Relaxed structures from a DFT study of the reaction O-H* + O-Si(nPr)Cl2* → (O)2Si(nPr)Cl* + HCl (later ligand exchange; following O-H* + Si(nPr)Cl3 → O-Si(nPr)Cl2* + HCl; the grafted Si is bonded to one O of the surface) on amorphous SiO2 with 4.1 OH per nm²

They can include metastable forms and reference structures, such as a clean host or a free molecule. Learned potentials proposed many of the starting structures, and made any amorphous part.

A slab (C3ClH17O60Si30), relaxed in r2SCAN+rVV10 with the first 34 atoms held:
111
Lattice="12.0481 0 0 -0.1842 12.0409 0 0 0 27.5" pbc="T T F"
H 6.495 8.504 6
H 1.397 2.37 6.221
H 5.891 4.253 6.189
H 11.44 11.547 6.236
O 0.269 11.59 6.618
O 0.771 2.226 6.933
O 8.161 3.645 7.092
H 10.634 4.226 7.212
Si 6.606 3.958 7.436
Si 6.571 8.685 7.449
Si 0.771 0.764 7.654
O 7.192 10.182 7.744
H 2.94 4.14 7.884
Si 9.444 3.98 8.027
O 5.941 2.668 8.148
O 7.549 7.546 8.092
O 5.076 8.57 8.086
O 2.237 0.405 8.21
O 6.488 5.182 8.481
O 9.145 0.083 8.704
O 11.695 0.874 8.784
O 9.067 5.368 8.81
O 3.884 10.753 8.875
O 9.703 2.679 8.951
Si 7.654 6.183 8.968
Si 7.948 10.878 9
Si 3.326 0.06 9.346
Si 10.2 1.178 9.301
Si 4.285 9.267 9.312
O 8.806 9.659 9.647
O 2.968 8.441 9.835
O 6.863 11.426 10.101
O 5.329 9.28 10.562
O 2.308 11.819 10.685
Si 3.016 4.3 9.331
O 3.012 5.896 9.464
O 4.47 1.165 9.658
Si 5.363 2.514 9.666
O 4.386 3.749 9.987
O 1.808 3.606 10.16
O 7.323 6.409 10.541
Si 2.847 7.023 10.578
O 6.536 2.614 10.793
O 10.352 1.097 10.902
Si 9.199 9.471 11.214
O 1.407 6.79 11.292
O 11.733 3.284 11.549
O 10.682 10 11.497
O 4.132 7.033 11.583
Si 1.301 3.323 11.675
O 8.998 7.955 11.713
Si 7.111 11.491 11.703
O 9.045 3.185 11.752
Si 10.456 2.37 11.911
Si 4.96 8.405 11.913
O 7.966 0.862 12.049
Si 7.616 2.437 11.991
Si 7.654 7.078 11.967
Si 2.012 0.294 12.14
O 8.178 10.356 12.1
O 1.958 1.927 12.214
O 0.33 11.809 12.37
O 6.405 7.989 12.495
O 1.692 4.583 12.655
O 5.868 11.314 12.719
Si 1.184 6.132 12.766
O 3.972 9.267 12.849
Si 11.418 10.601 12.806
O 7.939 6.048 13.186
O 2.775 11.639 13.261
O 10.712 1.846 13.405
O 11.723 6.148 13.385
O 0.241 9.352 13.352
O 7.129 2.789 13.491
O 1.963 7.203 13.724
O 10.333 11.247 13.85
Si 3.384 10.298 13.953
Si 1.183 8.499 14.363
Si 5.97 11.279 14.369
Si 10.302 0.712 14.482
H 8.036 10.408 14.49
Si 8.276 6.503 14.716
O 9.707 7.295 14.678
Si 11.198 6.688 14.839
O 6.246 0.735 14.921
O 8.766 1.05 14.867
Si 7.362 1.895 14.852
O 2.297 9.53 14.884
O 7.154 10.27 14.856
O 4.592 10.684 14.935
H 7.038 8.339 15.178
O 7.147 7.402 15.411
O 0.15 7.833 15.423
O 8.523 5.189 15.674
O 11.28 0.739 15.763
O 11.118 5.475 15.916
H 7.422 3.759 16.016
O 7.135 2.841 16.122
H 11.242 1.514 16.331
Si 9.77 5.133 16.768
Cl 9.97 3.231 17.49
H 9.502 7.314 17.749
H 7.292 6.175 18.089
C 9.446 6.296 18.156
C 8.086 6.083 18.836
H 10.261 6.215 18.884
H 8.028 5.064 19.23
H 7.869 8.107 19.576
C 7.845 7.084 19.958
H 6.874 6.924 20.428
H 8.612 6.998 20.731

A slab (C3ClH17O60Si30), relaxed in r2SCAN+rVV10 with the first 34 atoms held:
111
Lattice="12.0481 0 0 -0.1842 12.0409 0 0 0 27.5" pbc="T T F"
H 6.495 8.504 6
H 1.397 2.37 6.221
H 5.891 4.253 6.189
H 11.44 11.547 6.236
O 0.269 11.59 6.618
O 0.771 2.226 6.933
O 8.161 3.645 7.092
H 10.634 4.226 7.212
Si 6.606 3.958 7.436
Si 6.571 8.685 7.449
Si 0.771 0.764 7.654
O 7.192 10.182 7.744
H 2.94 4.14 7.884
Si 9.444 3.98 8.027
O 5.941 2.668 8.148
O 7.549 7.546 8.092
O 5.076 8.57 8.086
O 2.237 0.405 8.21
O 6.488 5.182 8.481
O 9.145 0.083 8.704
O 11.695 0.874 8.784
O 9.067 5.368 8.81
O 3.884 10.753 8.875
O 9.703 2.679 8.951
Si 7.654 6.183 8.968
Si 7.948 10.878 9
Si 3.326 0.06 9.346
Si 10.2 1.178 9.301
Si 4.285 9.267 9.312
O 8.806 9.659 9.647
O 2.968 8.441 9.835
O 6.863 11.426 10.101
O 5.329 9.28 10.562
O 2.308 11.819 10.685
Si 3.016 4.301 9.331
O 3.01 5.897 9.466
O 4.469 1.165 9.659
Si 5.363 2.515 9.665
O 4.386 3.75 9.987
O 1.808 3.608 10.161
O 7.327 6.404 10.543
Si 2.846 7.024 10.58
O 6.536 2.615 10.792
O 10.354 1.097 10.902
Si 9.198 9.469 11.214
O 1.405 6.793 11.295
O 11.733 3.286 11.547
O 10.682 9.999 11.494
O 4.13 7.034 11.585
O 9.047 3.188 11.748
Si 1.301 3.326 11.676
O 8.999 7.954 11.713
Si 7.113 11.493 11.702
Si 10.457 2.371 11.908
Si 4.961 8.404 11.913
O 7.97 0.863 12.047
Si 7.619 2.439 11.987
Si 7.657 7.073 11.97
Si 2.012 0.296 12.139
O 8.177 10.356 12.101
O 1.959 1.93 12.214
O 0.33 11.813 12.369
O 6.407 7.987 12.491
O 1.687 4.586 12.658
O 5.868 11.322 12.718
Si 1.181 6.136 12.77
Si 11.418 10.603 12.801
O 3.977 9.269 12.851
O 7.942 6.05 13.197
O 0.247 9.357 13.344
O 2.777 11.642 13.26
O 10.712 1.849 13.403
O 11.72 6.156 13.391
O 7.134 2.793 13.487
O 1.962 7.206 13.726
O 10.329 11.247 13.843
Si 3.387 10.302 13.952
Si 1.185 8.506 14.36
Si 5.971 11.289 14.368
Si 10.304 0.711 14.478
H 8.037 10.413 14.471
Si 8.269 6.533 14.723
O 9.702 7.321 14.666
Si 7.367 1.901 14.85
Si 11.189 6.708 14.84
O 6.248 0.745 14.921
O 8.769 1.052 14.867
O 2.299 9.537 14.883
O 7.159 10.281 14.851
O 4.594 10.692 14.935
H 7.028 8.382 15.137
O 7.125 7.445 15.376
O 0.147 7.85 15.422
O 8.507 5.251 15.726
O 11.291 0.729 15.752
O 11.103 5.506 15.925
H 7.416 3.774 16.01
O 7.14 2.853 16.115
H 11.277 1.514 16.307
Si 9.772 5.137 16.794
Cl 9.977 3.2 17.42
H 8.701 7.964 17.368
H 10.448 8.012 17.53
C 9.527 7.709 18.037
C 9.544 6.193 18.285
H 8.616 5.879 18.778
H 10.352 5.936 18.981
H 9.38 9.569 19.143
C 9.387 8.495 19.335
H 8.459 8.237 19.848
H 10.216 8.281 20.014
